Relaxed surfaces of Y2O2Bi (I4/mmm)

Miller indices refer to the conventional cell with roughly a = 3.9 Å, c = 13.2 Å. A slab's termination, or an adsorbate's site, needn't be the most stable one. Unless it was free, the lattice is the bulk crystal's, which may come from another functional.

A (101) slab (8 Bi, 16 O and 16 Y atoms), relaxed in r2SCAN:
40
Lattice="7.2789 0 0 2.0564 7.4595 0 0 0 30.1758" pbc="T T F"
Bi 7.136 0.001 8.239
O 3.666 1.011 8.531
O 4.862 4.662 8.495
Y 6.183 6.369 8.834
Y 5.161 2.542 8.896
Y 2.175 1.369 10.099
Y 3.293 5.144 10.064
O 3.675 2.997 10.402
O 4.791 6.704 10.451
Bi 7.366 3.96 11.196
Bi 6.31 0.26 11.267
O 2.666 1.263 12.29
O 3.689 5.007 12.278
Y 4.174 2.866 12.595
Y 5.226 6.576 12.632
Y 1.111 1.703 13.831
Y 2.134 5.426 13.83
O 2.631 3.288 14.154
O 3.661 7.015 14.157
Bi 5.253 0.565 15.01
Bi 6.22 4.299 15.166
O 1.563 1.575 16.022
O 2.59 5.308 16.018
Y 3.083 3.16 16.345
Y 4.116 6.897 16.345
Y 8.303 5.747 17.544
Y 7.299 1.997 17.581
O 1.529 3.601 17.886
O 2.562 7.316 17.898
Bi 5.163 4.603 18.908
Bi 4.107 0.904 18.98
O 8.738 5.619 19.725
O 0.519 1.867 19.774
Y 2.019 3.495 20.077
Y 2.958 7.179 20.112
Y 6.312 2.321 21.28
Y 7.347 5.954 21.342
O 7.807 3.853 21.645
O 6.611 0.201 21.681
Bi 4.338 4.863 21.937

A (101) slab (4 Bi, 8 O and 8 Y atoms), relaxed in r2SCAN with the first 7 atoms held:
20
Lattice="3.8689 0 0 -1.9344 7.0172 0 0 0 29.2461" pbc="T T F"
O 1.934 2.175 12.299
Y 0 3.231 12.602
Y 1.934 0.586 13.855
O 0 1.642 14.158
Bi 1.934 4.884 15.088
O 1.934 1.109 16.018
Y 0 2.165 16.321
Bi 1.934 6.683 8.325
O 1.934 3.082 8.454
Y 0 4.02 8.705
Y 1.934 1.65 10.114
O 0 2.731 10.44
Bi 1.934 5.901 11.359
Y 0 6.444 17.449
O 0 0.472 17.841
Bi 1.934 3.584 19.265
O 0 6.944 19.68
Y 0 0.962 19.965
Y 0 5.457 21.163
O 1.934 6.4 21.622

A (103) slab (5 Bi, 10 O and 10 Y atoms), relaxed in r2SCAN:
25
Lattice="3.8689 0 0 -1.9344 8.8982 0 0 0 28.4977" pbc="T T F"
O 1.934 2.492 7.627
Y 0 3.306 8.304
Bi 1.934 6.281 8.37
Y 1.934 0.416 8.465
O 0 1.25 9.103
O 1.934 0.02 10.598
Y 0 0.833 11.325
Y 0 6.789 11.294
Bi 1.934 3.716 11.429
O 1.934 7.639 12.031
O 0 6.389 13.493
Bi 1.934 1.328 14.249
Y 1.934 7.23 14.207
Y 0 4.325 14.291
O 1.934 5.166 15.004
O 0 3.916 16.466
Bi 0 7.839 17.069
Y 0 1.824 17.172
Y 1.934 4.766 17.204
O 1.934 2.637 17.899
O 0 1.406 19.395
Y 1.934 2.241 20.032
Bi 0 5.274 20.128
Y 1.934 8.249 20.194
O 1.934 0.165 20.871

A (001) slab (4 Bi, 8 O and 8 Y atoms), relaxed in r2SCAN:
20
Lattice="3.8689 0 0 0 7.7377 0 0 0 28.7906" pbc="T T F"
Bi 0 0 7.7
Y 1.934 1.77 9.955
Y 1.934 5.967 9.955
O 1.934 3.869 10.746
O 0 1.902 11.063
O 0 5.835 11.063
O 1.934 0 11.235
Y 0 3.869 12.008
Y 0 0 12.261
Bi 1.934 2.084 14.395
Bi 1.934 5.654 14.395
Y 0 0 16.53
Y 0 3.869 16.783
O 1.934 0 17.556
O 0 1.902 17.728
O 0 5.835 17.728
O 1.934 3.869 18.044
Y 1.934 1.77 18.836
Y 1.934 5.967 18.836
Bi 0 0 21.09

A (102) slab (14 Bi, 28 O and 28 Y atoms), relaxed in r2SCAN:
70
Lattice="7.7377 0 0 0 15.5521 0 0 0 27.0461" pbc="T T F"
O 1.941 2.705 7.601
O 5.799 2.901 7.624
Y 0.053 3.659 8.18
Y 3.814 3.682 8.174
Bi 1.925 6.386 8.205
Y 1.956 0.886 8.886
Y 5.782 0.966 8.884
Bi 3.908 13.664 9.181
O 0.005 1.849 9.332
O 3.868 9.873 9.314
O 7.736 9.874 9.319
Bi 7.711 13.581 9.318
O 3.863 1.898 9.36
Y 1.939 10.762 9.815
Y 5.795 10.746 9.853
Y 0.045 7.974 10.421
Y 3.821 7.97 10.416
Bi 1.915 4.878 10.95
Bi 5.813 4.922 10.894
O 5.801 8.816 10.956
O 1.935 8.917 11.041
O 1.939 1.026 11.052
O 5.798 1.041 11.051
Y 0.002 1.956 11.603
Y 3.866 1.977 11.618
Y 1.947 14.623 12.129
Y 5.791 14.632 12.138
Bi 7.709 11.733 12.645
O 0.002 0.032 12.681
O 3.867 0.054 12.699
O 0.01 7.838 12.681
O 3.857 7.825 12.666
Bi 3.903 11.666 12.737
Y 5.799 8.751 13.214
Y 1.936 8.783 13.272
Y 0.004 5.915 13.832
Y 3.867 5.883 13.774
Bi 1.9 3 14.309
O 1.937 14.612 14.348
Bi 5.832 2.934 14.401
O 1.946 6.842 14.38
O 5.793 6.828 14.365
O 5.802 14.634 14.365
Y 0.012 0.034 14.908
Y 3.856 0.043 14.917
Y 1.937 12.689 15.428
Y 5.801 12.71 15.443
O 3.869 5.749 16.005
O 0.005 13.625 15.995
O 3.864 13.641 15.994
O 0.002 5.85 16.09
Bi 3.889 9.788 16.096
Bi 7.728 9.744 16.152
Y 1.982 6.697 16.63
Y 5.758 6.692 16.625
Y 0.008 3.92 17.193
Y 3.865 3.905 17.231
Bi 5.83 1.085 17.728
O 1.935 4.793 17.732
O 5.805 4.792 17.727
O 1.941 12.768 17.686
O 5.798 12.818 17.714
Bi 1.895 1.002 17.865
Y 0.021 13.7 18.162
Y 3.848 13.78 18.16
Bi 3.878 8.28 18.841
Y 1.989 10.984 18.872
Y 5.75 11.008 18.866
O 0.005 11.765 19.422
O 3.862 11.961 19.445

A (105) slab (12 Bi, 24 O and 24 Y atoms), relaxed in r2SCAN:
60
Lattice="3.8689 0 0 0 23.5839 0 0 0 28.5786" pbc="T T F"
Bi 0 23.403 7.88
O 0 17.182 8.138
O 1.934 5.057 8.256
Y 0 15.041 8.367
Y 1.934 2.873 8.716
Y 1.934 17.77 9.043
Y 0 5.719 9.089
O 1.934 15.487 9.179
O 0 3.554 9.492
Bi 1.934 8.616 9.747
Bi 0 20.644 9.789
O 0 13.671 10.104
Y 0 11.373 10.595
O 1.934 2.072 10.726
Y 1.934 23.433 10.85
Y 1.934 14.303 11.161
O 1.934 12.108 11.365
Y 0 2.678 11.603
O 0 0.471 11.796
Bi 0 17.403 11.843
Bi 1.934 5.518 12.132
O 0 10.558 12.589
Y 0 8.314 12.827
Y 1.934 20.216 12.849
O 1.934 22.422 12.826
Y 1.934 11.18 13.484
O 1.934 8.98 13.727
Y 0 23.013 13.745
O 0 20.784 13.795
Bi 0 14.077 14.012
Bi 1.934 2.259 14.566
Y 1.934 16.906 14.833
O 1.934 19.136 14.783
O 0 7.356 14.852
Y 0 5.156 15.094
Y 0 19.703 15.729
Y 1.934 8.022 15.752
O 0 17.498 15.753
O 1.934 5.778 15.989
Bi 0 10.817 16.446
Bi 1.934 22.517 16.735
O 1.934 15.864 16.783
Y 1.934 13.658 16.976
O 0 4.228 17.214
Y 0 2.033 17.418
Y 0 16.486 17.728
O 0 14.263 17.853
Y 1.934 4.963 17.984
O 1.934 2.665 18.474
Bi 0 7.72 18.832
Bi 1.934 19.275 18.789
O 1.934 12.781 19.086
O 0 0.849 19.4
Y 1.934 10.617 19.49
Y 0 22.149 19.535
Y 0 13.462 19.863
Y 1.934 1.295 20.212
O 0 11.278 20.322
O 1.934 22.737 20.441
Bi 1.934 16.516 20.699
